Relaxed structures from a DFT study of these cases:
- Ag in place of one Ni atom 0.3 Å below the Ni/Si-terminated NiSi(111) surface; axes b < a < c
- Ag in place of one Ni atom 0.5 Å below the Ni/Si-terminated NiSi(111) surface; axes b < a < c
- Ag in place of one Ni atom 1.7 Å below the Ni/Si-terminated NiSi(111) surface; axes b < a < c
- Ag in place of one Ni atom 4.0 Å below the Ni/Si-terminated NiSi(111) surface; axes b < a < c

They can include metastable forms, forms that only their symmetry keeps from distorting, and reference structures, such as a clean host or a free molecule. Many lattices were held, and may come from another functional. Learned potentials proposed many of the starting structures, and made any amorphous part.

A slab (36 Ni and 40 Si atoms), relaxed in rev-vdW-DF2 with the first 26 atoms held:
76
Lattice="10.154 0 0 -0.47 7.5943 0 0 0 24.3" pbc="T T F"
Si 8.977 0.833 5.5
Si 3.665 4.63 5.5
Ni 1.128 0.699 5.714
Ni 5.97 4.496 5.714
Si 5.958 2.223 5.849
Si 0.646 6.02 5.849
Si 3.379 1.497 5.925
Si 8.221 5.294 5.925
Ni 8.209 3.022 6.06
Ni 2.897 6.819 6.06
Si 0.36 2.887 6.274
Si 5.202 6.684 6.274
Ni 7.278 0.711 7.01
Ni 1.966 4.508 7.01
Ni 4.285 3.147 7.279
Ni 9.127 6.944 7.279
Si 1.049 0.97 8.015
Si 5.891 4.768 8.015
Ni 3.354 0.836 8.229
Ni 8.196 4.633 8.229
Si 5.605 1.635 8.44
Si 8.184 2.361 8.365
Si 0.293 5.432 8.44
Si 2.872 6.158 8.365
Ni 0.281 3.159 8.575
Ni 5.123 6.956 8.575
Si 2.585 3.021 8.774
Si 7.427 6.819 8.774
Ni 9.503 0.852 9.55
Ni 4.191 4.649 9.55
Ni 6.494 3.294 9.804
Ni 1.182 7.091 9.804
Si 3.242 1.139 10.523
Si 8.084 4.936 10.522
Ni 5.564 1.004 10.752
Ni 0.252 4.801 10.752
Si 7.814 1.776 10.948
Si 0.218 2.528 10.887
Si 2.502 5.573 10.948
Si 5.06 6.325 10.887
Ni 2.468 3.3 11.092
Ni 7.31 7.097 11.092
Si 4.787 3.177 11.316
Si 9.629 6.974 11.316
Ni 1.533 1.02 12.041
Ni 6.375 4.817 12.041
Ni 8.69 3.462 12.271
Ni 3.378 7.26 12.271
Si 5.44 1.282 13.078
Si 0.128 5.079 13.078
Ni 7.744 1.139 13.233
Ni 2.432 4.936 13.233
Si 2.4 2.675 13.42
Si 7.242 6.472 13.42
Si 9.982 1.952 13.483
Si 4.67 5.749 13.483
Ni 4.666 3.47 13.601
Ni 9.508 7.267 13.601
Si 6.988 3.316 13.781
Si 1.676 7.113 13.781
Ni 3.728 1.176 14.555
Ni 8.57 4.973 14.555
Ni 0.718 3.61 14.868
Ni 5.56 7.407 14.868
Si 7.537 1.386 15.638
Si 2.225 5.183 15.638
Ni 9.916 1.373 15.717
Ni 4.604 5.17 15.717
Si 2.051 2.098 16.018
Si 4.462 2.936 15.959
Ni 6.678 3.609 15.971
Si 6.893 5.895 16.018
Si 9.304 6.734 15.959
Ni 1.366 7.406 15.971
Si 8.948 3.37 16.24
Si 3.636 7.167 16.24

A slab (1 Ag, 35 Ni and 40 Si atoms), relaxed in rev-vdW-DF2 with the first 26 atoms held:
76
Lattice="10.154 0 0 -0.47 7.5943 0 0 0 24.3" pbc="T T F"
Si 8.977 0.833 5.5
Si 3.665 4.63 5.5
Ni 1.128 0.699 5.714
Ni 5.97 4.496 5.714
Si 5.958 2.223 5.849
Si 0.646 6.02 5.849
Si 3.379 1.497 5.925
Si 8.221 5.294 5.925
Ni 8.209 3.022 6.06
Ni 2.897 6.819 6.06
Si 0.36 2.887 6.274
Si 5.202 6.684 6.274
Ni 7.278 0.711 7.01
Ni 1.966 4.508 7.01
Ni 4.285 3.147 7.279
Ni 9.127 6.944 7.279
Si 1.049 0.97 8.015
Si 5.891 4.768 8.015
Ni 3.354 0.836 8.229
Ni 8.196 4.633 8.229
Si 5.605 1.635 8.44
Si 8.184 2.361 8.365
Si 0.293 5.432 8.44
Si 2.872 6.158 8.365
Ni 0.281 3.159 8.575
Ni 5.123 6.956 8.575
Si 2.586 3.021 8.77
Si 7.426 6.814 8.776
Ni 9.498 0.854 9.544
Ni 4.194 4.649 9.553
Ni 6.49 3.29 9.817
Ni 1.185 7.094 9.794
Si 3.252 1.138 10.519
Si 8.075 4.932 10.529
Ni 0.251 4.797 10.734
Ni 5.568 1.005 10.773
Si 0.216 2.527 10.876
Si 2.505 5.578 10.938
Si 5.073 6.314 10.899
Si 7.81 1.776 10.963
Ni 2.467 3.303 11.082
Ni 7.309 7.097 11.094
Si 4.785 3.18 11.34
Si 9.627 6.97 11.292
Ni 1.536 1.006 12.022
Ni 6.383 4.801 12.079
Ni 8.682 3.458 12.27
Ni 3.389 7.256 12.276
Si 0.134 5.084 13.037
Si 5.434 1.297 13.106
Ni 2.431 4.933 13.214
Ni 7.737 1.146 13.261
Si 9.99 1.935 13.431
Si 2.393 2.673 13.395
Si 7.226 6.482 13.43
Si 4.668 5.731 13.49
Ni 9.512 7.258 13.571
Ni 4.671 3.461 13.651
Si 1.678 7.11 13.762
Si 7.021 3.318 13.898
Ni 3.692 1.176 14.546
Ni 8.559 4.978 14.488
Ni 0.683 3.601 14.811
Ni 5.515 7.393 14.867
Si 2.174 5.192 15.609
Si 7.604 1.211 15.693
Ni 9.902 1.346 15.67
Ni 4.546 5.203 15.746
Si 9.29 6.694 15.922
Si 1.924 2.053 16.027
Si 4.081 3.037 15.985
Si 6.901 5.916 16.036
Ni 1.326 7.382 15.951
Si 8.911 3.371 16.161
Si 3.593 7.207 16.257
Ag 6.445 3.444 16.673

A slab (1 Ag, 35 Ni and 40 Si atoms), relaxed in rev-vdW-DF2 with the first 26 atoms held:
76
Lattice="10.154 0 0 -0.47 7.5943 0 0 0 24.3" pbc="T T F"
Si 8.977 0.833 5.5
Si 3.665 4.63 5.5
Ni 1.128 0.699 5.714
Ni 5.97 4.496 5.714
Si 5.958 2.223 5.849
Si 0.646 6.02 5.849
Si 3.379 1.497 5.925
Si 8.221 5.294 5.925
Ni 8.209 3.022 6.06
Ni 2.897 6.819 6.06
Si 0.36 2.887 6.274
Si 5.202 6.684 6.274
Ni 7.278 0.711 7.01
Ni 1.966 4.508 7.01
Ni 4.285 3.147 7.279
Ni 9.127 6.944 7.279
Si 1.049 0.97 8.015
Si 5.891 4.768 8.015
Ni 3.354 0.836 8.229
Ni 8.196 4.633 8.229
Si 5.605 1.635 8.44
Si 8.184 2.361 8.365
Si 0.293 5.432 8.44
Si 2.872 6.158 8.365
Ni 0.281 3.159 8.575
Ni 5.123 6.956 8.575
Si 2.584 3.023 8.778
Si 7.428 6.818 8.772
Ni 4.193 4.646 9.546
Ni 9.502 0.85 9.551
Ni 6.503 3.295 9.807
Ni 1.173 7.09 9.811
Si 3.226 1.14 10.522
Si 8.091 4.94 10.521
Ni 5.55 1.003 10.725
Ni 0.254 4.801 10.752
Si 0.215 2.522 10.895
Si 2.509 5.573 10.931
Si 5.069 6.321 10.878
Si 7.807 1.768 10.962
Ni 2.468 3.297 11.105
Ni 7.307 7.103 11.089
Si 4.792 3.179 11.307
Si 9.626 6.984 11.35
Ni 6.389 4.823 12.047
Ni 1.531 1.016 12.058
Ni 8.685 3.454 12.261
Ni 3.387 7.259 12.255
Si 5.46 1.288 13.048
Si 0.146 5.063 13.069
Ni 2.443 4.936 13.21
Ni 7.768 1.158 13.297
Si 7.27 6.504 13.405
Si 9.985 1.954 13.506
Si 2.373 2.674 13.458
Si 4.675 5.744 13.455
Ni 4.658 3.468 13.581
Ni 9.543 7.249 13.666
Si 6.979 3.311 13.787
Si 1.701 7.108 13.779
Ni 3.751 1.171 14.524
Ni 8.551 4.937 14.462
Ni 5.553 7.41 14.823
Ni 0.72 3.61 14.909
Si 2.287 5.177 15.591
Si 7.349 1.481 15.69
Ni 4.634 5.173 15.683
Si 4.543 2.932 15.952
Ni 6.711 3.676 15.977
Si 6.935 5.945 15.965
Ni 1.483 7.398 15.978
Ag 9.856 1.232 16.114
Si 2.197 2.124 16.066
Si 9.727 6.139 16.097
Si 3.721 7.184 16.24
Si 9.002 3.757 16.5

A slab (1 Ag, 35 Ni and 40 Si atoms), relaxed in rev-vdW-DF2 with the first 26 atoms held:
76
Lattice="10.154 0 0 -0.47 7.5943 0 0 0 24.3" pbc="T T F"
Si 8.977 0.833 5.5
Si 3.665 4.63 5.5
Ni 1.128 0.699 5.714
Ni 5.97 4.496 5.714
Si 5.958 2.223 5.849
Si 0.646 6.02 5.849
Si 3.379 1.497 5.925
Si 8.221 5.294 5.925
Ni 8.209 3.022 6.06
Ni 2.897 6.819 6.06
Si 0.36 2.887 6.274
Si 5.202 6.684 6.274
Ni 7.278 0.711 7.01
Ni 1.966 4.508 7.01
Ni 4.285 3.147 7.279
Ni 9.127 6.944 7.279
Si 1.049 0.97 8.015
Si 5.891 4.768 8.015
Ni 3.354 0.836 8.229
Ni 8.196 4.633 8.229
Si 5.605 1.635 8.44
Si 8.184 2.361 8.365
Si 0.293 5.432 8.44
Si 2.872 6.158 8.365
Ni 0.281 3.159 8.575
Ni 5.123 6.956 8.575
Si 2.584 3.023 8.778
Si 7.428 6.818 8.772
Ni 4.193 4.646 9.546
Ni 9.502 0.85 9.552
Ni 6.503 3.295 9.807
Ni 1.173 7.09 9.811
Si 3.225 1.14 10.522
Si 8.091 4.939 10.521
Ni 5.55 1.003 10.724
Ni 0.253 4.801 10.752
Si 0.213 2.523 10.896
Si 2.508 5.573 10.93
Si 5.068 6.321 10.877
Si 7.807 1.768 10.964
Ni 2.467 3.297 11.106
Ni 7.306 7.102 11.09
Si 4.791 3.178 11.306
Si 9.625 6.984 11.35
Ni 6.387 4.822 12.046
Ni 1.529 1.017 12.058
Ni 8.683 3.453 12.264
Ni 3.387 7.259 12.255
Si 5.459 1.288 13.047
Si 0.142 5.062 13.068
Ni 2.442 4.936 13.209
Ni 7.768 1.156 13.3
Si 7.272 6.501 13.405
Si 9.984 1.953 13.509
Si 2.369 2.674 13.459
Si 4.674 5.742 13.451
Ni 4.655 3.466 13.579
Ni 9.543 7.247 13.664
Si 6.977 3.31 13.79
Si 1.7 7.108 13.777
Ni 3.75 1.171 14.524
Ni 8.549 4.937 14.471
Ni 5.548 7.409 14.819
Ni 0.715 3.611 14.912
Si 2.287 5.177 15.587
Si 7.351 1.477 15.691
Ni 4.63 5.168 15.679
Si 4.542 2.928 15.95
Ni 6.709 3.672 15.981
Si 6.918 5.939 15.956
Ni 1.492 7.399 15.977
Ag 9.852 1.212 16.112
Si 2.193 2.123 16.064
Si 9.765 6.104 16.097
Si 3.725 7.183 16.242
Si 9.002 3.747 16.506

A slab (1 Ag, 35 Ni and 40 Si atoms), relaxed in rev-vdW-DF2 with the first 26 atoms held:
76
Lattice="10.154 0 0 -0.47 7.5943 0 0 0 24.3" pbc="T T F"
Si 8.977 0.833 5.5
Si 3.665 4.63 5.5
Ni 1.128 0.699 5.714
Ni 5.97 4.496 5.714
Si 5.958 2.223 5.849
Si 0.646 6.02 5.849
Si 3.379 1.497 5.925
Si 8.221 5.294 5.925
Ni 8.209 3.022 6.06
Ni 2.897 6.819 6.06
Si 0.36 2.887 6.274
Si 5.202 6.684 6.274
Ni 7.278 0.711 7.01
Ni 1.966 4.508 7.01
Ni 4.285 3.147 7.279
Ni 9.127 6.944 7.279
Si 1.049 0.97 8.015
Si 5.891 4.768 8.015
Ni 3.354 0.836 8.229
Ni 8.196 4.633 8.229
Si 5.605 1.635 8.44
Si 8.184 2.361 8.365
Si 0.293 5.432 8.44
Si 2.872 6.158 8.365
Ni 0.281 3.159 8.575
Ni 5.123 6.956 8.575
Si 2.585 3.021 8.771
Si 7.426 6.819 8.776
Ni 9.501 0.85 9.548
Ni 4.196 4.644 9.554
Ni 6.494 3.292 9.816
Ni 1.179 7.094 9.806
Si 3.238 1.141 10.528
Si 8.085 4.932 10.523
Ni 5.556 0.996 10.723
Ni 0.25 4.799 10.753
Si 0.224 2.519 10.887
Si 2.509 5.58 10.927
Si 5.068 6.318 10.89
Si 7.814 1.768 10.955
Ni 2.469 3.309 11.086
Ni 7.319 7.095 11.097
Si 4.787 3.176 11.347
Si 9.635 6.98 11.321
Ni 6.381 4.815 12.047
Ni 1.552 1.026 12.066
Ni 8.69 3.454 12.272
Ni 3.385 7.247 12.269
Si 5.554 1.272 13.006
Si 0.112 5.056 13.076
Ni 2.434 4.959 13.208
Ni 7.809 1.14 13.267
Si 2.352 2.745 13.408
Si 7.254 6.464 13.424
Si 10.012 1.963 13.501
Si 4.676 5.742 13.501
Ni 4.677 3.467 13.648
Ni 9.498 7.264 13.608
Si 6.994 3.315 13.799
Si 1.613 7.05 13.759
Ni 8.571 4.957 14.563
Ag 3.794 1.134 14.674
Ni 0.722 3.622 14.908
Ni 5.608 7.379 14.861
Si 2.256 5.21 15.615
Si 7.515 1.378 15.675
Ni 9.893 1.362 15.724
Ni 4.626 5.226 15.76
Ni 6.638 3.604 15.986
Si 6.909 5.889 16.017
Si 9.3 6.72 15.968
Ni 1.351 7.401 15.991
Si 1.951 2.145 16.194
Si 4.378 3.098 16.222
Si 8.918 3.357 16.259
Si 3.615 7.062 16.602

A slab (1 Ag, 35 Ni and 40 Si atoms), relaxed in rev-vdW-DF2 with the first 26 atoms held:
76
Lattice="10.154 0 0 -0.47 7.5943 0 0 0 24.3" pbc="T T F"
Si 8.977 0.833 5.5
Si 3.665 4.63 5.5
Ni 1.128 0.699 5.714
Ni 5.97 4.496 5.714
Si 5.958 2.223 5.849
Si 0.646 6.02 5.849
Si 3.379 1.497 5.925
Si 8.221 5.294 5.925
Ni 8.209 3.022 6.06
Ni 2.897 6.819 6.06
Si 0.36 2.887 6.274
Si 5.202 6.684 6.274
Ni 7.278 0.711 7.01
Ni 1.966 4.508 7.01
Ni 4.285 3.147 7.279
Ni 9.127 6.944 7.279
Si 1.049 0.97 8.015
Si 5.891 4.768 8.015
Ni 3.354 0.836 8.229
Ni 8.196 4.633 8.229
Si 5.605 1.635 8.44
Si 8.184 2.361 8.365
Si 0.293 5.432 8.44
Si 2.872 6.158 8.365
Ni 0.281 3.159 8.575
Ni 5.123 6.956 8.575
Si 2.583 3.021 8.77
Si 7.425 6.82 8.77
Ni 9.505 0.852 9.55
Ni 4.189 4.638 9.545
Ni 6.482 3.293 9.804
Ni 1.185 7.095 9.813
Si 3.247 1.154 10.516
Si 8.066 4.944 10.519
Ni 0.23 4.799 10.733
Ni 5.565 1.018 10.802
Si 7.81 1.778 10.923
Si 0.216 2.522 10.896
Si 2.486 5.547 10.931
Si 5.047 6.331 10.872
Ni 2.451 3.297 11.088
Ni 7.3 7.096 11.088
Si 4.779 3.18 11.338
Si 9.631 6.98 11.326
Ni 6.354 4.829 12.038
Ni 1.552 1.037 12.066
Ni 3.338 7.248 12.217
Ni 8.677 3.464 12.254
Si 0.133 5.069 13.063
Ni 7.642 1.134 13.168
Si 5.234 1.258 13.206
Ni 2.439 4.937 13.249
Si 2.519 2.643 13.439
Si 7.241 6.48 13.408
Si 9.928 1.94 13.467
Si 4.653 5.801 13.452
Ni 4.679 3.5 13.623
Ni 9.51 7.26 13.613
Si 6.973 3.302 13.751
Si 1.683 7.14 13.759
Ni 8.537 4.957 14.508
Ni 0.678 3.607 14.835
Ni 5.573 7.395 14.86
Si 7.646 1.38 15.524
Ni 9.918 1.39 15.722
Si 2.159 5.196 15.662
Ni 4.538 5.277 15.693
Si 2.056 1.988 15.801
Si 4.199 3.127 15.916
Ni 6.608 3.601 15.93
Ni 1.268 7.353 15.922
Si 6.883 5.851 16.007
Si 9.192 6.746 15.992
Si 3.499 7.223 16.243
Si 8.93 3.41 16.255
Ag 5.574 1.365 16.993

A slab (1 Ag, 35 Ni and 40 Si atoms), relaxed in rev-vdW-DF2 with the first 26 atoms held:
76
Lattice="10.154 0 0 -0.47 7.5943 0 0 0 24.3" pbc="T T F"
Si 8.977 0.833 5.5
Si 3.665 4.63 5.5
Ni 1.128 0.699 5.714
Ni 5.97 4.496 5.714
Si 5.958 2.223 5.849
Si 0.646 6.02 5.849
Si 3.379 1.497 5.925
Si 8.221 5.294 5.925
Ni 8.209 3.022 6.06
Ni 2.897 6.819 6.06
Si 0.36 2.887 6.274
Si 5.202 6.684 6.274
Ni 7.278 0.711 7.01
Ni 1.966 4.508 7.01
Ni 4.285 3.147 7.279
Ni 9.127 6.944 7.279
Si 1.049 0.97 8.015
Si 5.891 4.768 8.015
Ni 3.354 0.836 8.229
Ni 8.196 4.633 8.229
Si 5.605 1.635 8.44
Si 8.184 2.361 8.365
Si 0.293 5.432 8.44
Si 2.872 6.158 8.365
Ni 0.281 3.159 8.575
Ni 5.123 6.956 8.575
Si 2.593 3.027 8.789
Si 7.42 6.833 8.769
Ni 9.508 0.835 9.554
Ni 4.196 4.651 9.556
Ni 6.511 3.293 9.82
Ni 1.179 7.088 9.818
Si 3.246 1.132 10.529
Si 8.057 5.007 10.464
Ni 5.557 0.993 10.761
Si 0.353 2.484 10.806
Ni 0.267 4.8 10.776
Si 7.785 1.689 10.896
Si 5.055 6.317 10.902
Si 2.51 5.582 10.969
Ni 2.516 3.309 11.13
Ni 7.304 7.073 11.131
Si 4.819 3.175 11.327
Si 9.637 6.96 11.358
Ni 1.56 1.005 12.072
Ni 6.365 4.832 12.08
Ni 3.4 7.269 12.293
Ag 8.693 3.485 12.351
Si 5.465 1.281 13.102
Si 0.238 5.16 13.178
Ni 7.764 1.137 13.292
Ni 2.494 4.944 13.271
Si 2.414 2.672 13.453
Si 4.699 5.775 13.522
Si 7.274 6.465 13.473
Si -0.065 1.859 13.627
Ni 4.637 3.48 13.603
Ni 9.536 7.239 13.667
Si 1.735 7.137 13.837
Si 6.88 3.324 13.967
Ni 3.773 1.186 14.603
Ni 8.613 4.99 14.656
Ni 0.75 3.613 14.924
Ni 5.611 7.415 14.92
Si 7.6 1.391 15.702
Si 2.282 5.179 15.683
Ni 4.657 5.168 15.752
Ni 9.978 1.369 15.851
Si 4.534 2.935 15.995
Si 9.378 6.725 16.042
Ni 1.432 7.413 16.03
Si 2.108 2.112 16.075
Ni 6.746 3.622 16.141
Si 6.933 5.915 16.092
Si 3.699 7.173 16.295
Si 9.02 3.385 16.351
